Relaxed crystal structures

LaRu2Si2 (I4/mmm), relaxed in r2SCAN+rVV10:
{"group": "I4/mmm", "cell": {"a": 4.219, "c": 9.937}, "sites": [["La", "2a", 0, 0, 0], ["Ru", "4d", 0, 0.5, 0.25], ["Si", "4e", 0, 0, 0.3595]]}

LaRu2B2 (Fddd), relaxed in r2SCAN+rVV10:
{"group": "Fddd", "origin": 2, "cell": {"a": 6.485, "b": 9.15, "c": 10.115}, "sites": [["La", "8a", 0.125, 0.125, 0.125], ["Ru", "16g", 0.125, 0.125, 0.4883], ["B", "16f", 0.125, 0.4467, 0.125]]}

LaReB4 (Pbam), relaxed in r2SCAN+rVV10:
{"group": "Pbam", "cell": {"a": 6.137, "b": 11.87, "c": 3.713}, "sites": [["La", "4g", 0.1222, 0.1512, 0], ["Re", "4g", 0.1268, 0.4157, 0], ["B", "4h", 0.2762, 0.3192, 0.5], ["B", "4h", 0.3548, 0.4673, 0.5], ["B", "4h", 0.3887, 0.0451, 0.5], ["B", "4h", 0.4766, 0.1866, 0.5]]}

LaWB4 (Cmmm), relaxed in r2SCAN+rVV10:
{"group": "Cmmm", "cell": {"a": 7.602, "b": 9.741, "c": 3.739}, "sites": [["La", "4i", 0, 0.3021, 0], ["W", "4g", 0.1645, 0, 0], ["B", "4h", 0.3635, 0, 0.5], ["B", "8q", 0.2204, 0.1542, 0.5], ["B", "4j", 0, 0.0894, 0.5]]}

LaMoB4 (Cmmm), relaxed in r2SCAN+rVV10:
{"group": "Cmmm", "cell": {"a": 7.593, "b": 9.715, "c": 3.758}, "sites": [["La", "4i", 0, 0.3024, 0], ["Mo", "4g", 0.1625, 0, 0], ["B", "4h", 0.3622, 0, 0.5], ["B", "8q", 0.2205, 0.1545, 0.5], ["B", "4j", 0, 0.0897, 0.5]]}

LaWB4 (Pbam), relaxed in r2SCAN+rVV10:
{"group": "Pbam", "cell": {"a": 6.176, "b": 11.964, "c": 3.743}, "sites": [["La", "4g", 0.1239, 0.1507, 0], ["W", "4g", 0.1257, 0.418, 0], ["B", "4h", 0.2764, 0.3179, 0.5], ["B", "4h", 0.3585, 0.4674, 0.5], ["B", "4h", 0.389, 0.0453, 0.5], ["B", "4h", 0.476, 0.188, 0.5]]}

LaReBeB3 (Cmmm), relaxed in r2SCAN:
{"group": "Cmmm", "cell": {"a": 8.04, "b": 9.824, "c": 3.65}, "sites": [["La", "4i", 0, 0.3032, 0], ["Re", "4g", 0.1548, 0, 0], ["Be", "4h", 0.3523, 0, 0.5], ["B", "8q", 0.21, 0.159, 0.5], ["B", "4j", 0, 0.0932, 0.5]]}

LaCo2B2 (I4/mmm), relaxed in r2SCAN+rVV10:
{"group": "I4/mmm", "cell": {"a": 3.573, "c": 10.238}, "sites": [["La", "2a", 0, 0, 0], ["Co", "4d", 0, 0.5, 0.25], ["B", "4e", 0, 0, 0.3315]]}

LaWB4 (P2/m), relaxed in r2SCAN+rVV10:
{"group": "P2/m", "cell": {"a": 6.177, "b": 3.741, "c": 18.02, "beta": 94.77}, "sites": [["La", "2m", 0.4006, 0, 0.1004], ["La", "2m", 0.9327, 0, 0.2327], ["La", "2m", 0.2296, 0, 0.4337], ["W", "2m", 0.8875, 0, 0.0546], ["W", "2m", 0.4425, 0, 0.2784], ["W", "2m", 0.719, 0, 0.3879], ["B", "2n", 0.753, 0.5, 0.1213], ["B", "2n", 0.6468, 0.5, 0.0218], ["B", "2n", 0.1182, 0.5, 0.0302], ["B", "2n", 0.0543, 0.5, 0.1253], ["B", "2n", 0.2747, 0.5, 0.2118], ["B", "2n", 0.217, 0.5, 0.3115], ["B", "2n", 0.6844, 0.5, 0.303], ["B", "2n", 0.5746, 0.5, 0.2078], ["B", "2n", 0.885, 0.5, 0.4544], ["B", "2n", 0.9446, 0.5, 0.3553], ["B", "2n", 0.4769, 0.5, 0.363], ["B", "2n", 0.5865, 0.5, 0.4582]]}

LaCo2B2C (I4/mmm), relaxed in r2SCAN+rVV10:
{"group": "I4/mmm", "cell": {"a": 3.689, "c": 10.27}, "sites": [["La", "2a", 0, 0, 0], ["Co", "4d", 0, 0.5, 0.25], ["B", "4e", 0, 0, 0.3536], ["C", "2b", 0, 0, 0.5]]}

LaOs2B2 (Fddd), relaxed in r2SCAN+rVV10:
{"group": "Fddd", "origin": 2, "cell": {"a": 6.568, "b": 9.163, "c": 10.148}, "sites": [["La", "8a", 0.125, 0.125, 0.125], ["Os", "16g", 0.125, 0.125, 0.4883], ["B", "16f", 0.125, 0.4438, 0.125]]}

La2Os3B5 (C2), relaxed in r2SCAN+rVV10:
{"group": "C2", "cell": {"a": 6.187, "b": 9.968, "c": 5.654, "beta": 125.61}, "sites": [["La", "2a", 0, 0.125, 0], ["La", "2b", 0, 0.392, 0.5], ["Os", "2a", 0, 0.7729, 0], ["Os", "2b", 0, 0.0291, 0.5], ["Os", "2b", 0, 0.7613, 0.5], ["B", "2a", 0, 0.5098, 0], ["B", "4c", 0.1541, 0.6346, 0.3429], ["B", "4c", 0.2967, 0.3969, 1.1307]]}

La2BeB7 (Pmc21), relaxed in r2SCAN:
{"group": "Pmc2_1", "cell": {"a": 4.138, "b": 7.604, "c": 7.602}, "sites": [["La", "2a", 0, 0.0611, 0.8166], ["La", "2a", 0, 0.4392, 0.1963], ["Be", "2b", 0.5, 0.8402, 0.5946], ["B", "2b", 0.5, 0.6465, 0.4006], ["B", "4c", 0.2053, 0.7427, 0.0078], ["B", "2b", 0.5, 0.9056, 0.0459], ["B", "2b", 0.5, 0.7009, 0.1753], ["B", "2b", 0.5, 0.5754, 0.9652], ["B", "2b", 0.5, 0.7808, 0.8452]]}

La2BeB7 (P4bm), relaxed in r2SCAN:
{"group": "P4bm", "cell": {"a": 7.332, "c": 4.374}, "sites": [["La", "4c", 0.3158, 0.8158, 0.01], ["Be", "2a", 0, 0, 0.8098], ["B", "2a", 0, 0, 0.2339], ["B", "4c", 0.0871, 0.5871, 0.491], ["B", "8d", 0.1755, 0.0377, 0.5023]]}

La2BeB7 (Pnma), relaxed in r2SCAN+rVV10:
{"group": "Pbnm", "cell": {"a": 7.587, "b": 7.585, "c": 8.258}, "sites": [["La", "8d", 0.3106, 0.8103, 0.0012], ["Be", "4c", 0.0886, 0.5882, 0.25], ["B", "4c", 0.896, 0.3947, 0.25], ["B", "8d", 0.9959, 0.0011, 0.1024], ["B", "4c", 0.1573, 0.0391, 0.25], ["B", "4c", 0.9513, 0.1687, 0.25], ["B", "4c", 0.8264, 0.9585, 0.25], ["B", "4c", 0.0312, 0.8379, 0.25]]}

LaOs2B2 (I4/mmm), relaxed in r2SCAN+rVV10:
{"group": "I4/mmm", "cell": {"a": 4.039, "c": 9.963}, "sites": [["La", "2a", 0, 0, 0], ["Os", "4d", 0, 0.5, 0.25], ["B", "4e", 0, 0, 0.314]]}

LaOs2B2 (P6222), relaxed in r2SCAN+rVV10:
{"group": "P6_222", "cell": {"a": 5.647, "c": 8.334}, "sites": [["La", "3c", 0.5, 0, 0], ["Os", "3b", 0, 0, 0.5], ["Os", "3d", 0.5, 0, 0.5], ["B", "6i", 0.1671, 0.3342, 0]]}
